Relaxed crystal structures

La3InB (Pm-3m), relaxed in PBE:
{"group": "Pm-3m", "cell": {"a": 5.336}, "sites": [["La", "3c", 0, 0.5, 0.5], ["In", "1a", 0, 0, 0], ["B", "1b", 0.5, 0.5, 0.5]]}

Ce3InN (Pm-3m), no spin, relaxed in PBE:
{"group": "Pm-3m", "cell": {"a": 4.91}, "sites": [["Ce", "3c", 0, 0.5, 0.5], ["In", "1a", 0, 0, 0], ["N", "1b", 0.5, 0.5, 0.5]]}

Ba3InN (Pm-3m), relaxed in PBE:
{"group": "Pm-3m", "cell": {"a": 5.594}, "sites": [["Ba", "3c", 0, 0.5, 0.5], ["In", "1a", 0, 0, 0], ["N", "1b", 0.5, 0.5, 0.5]]}

La3IrIn (Pm-3m), relaxed in PBE:
{"group": "Pm-3m", "cell": {"a": 5.605}, "sites": [["La", "3c", 0, 0.5, 0.5], ["In", "1a", 0, 0, 0], ["Ir", "1b", 0.5, 0.5, 0.5]]}
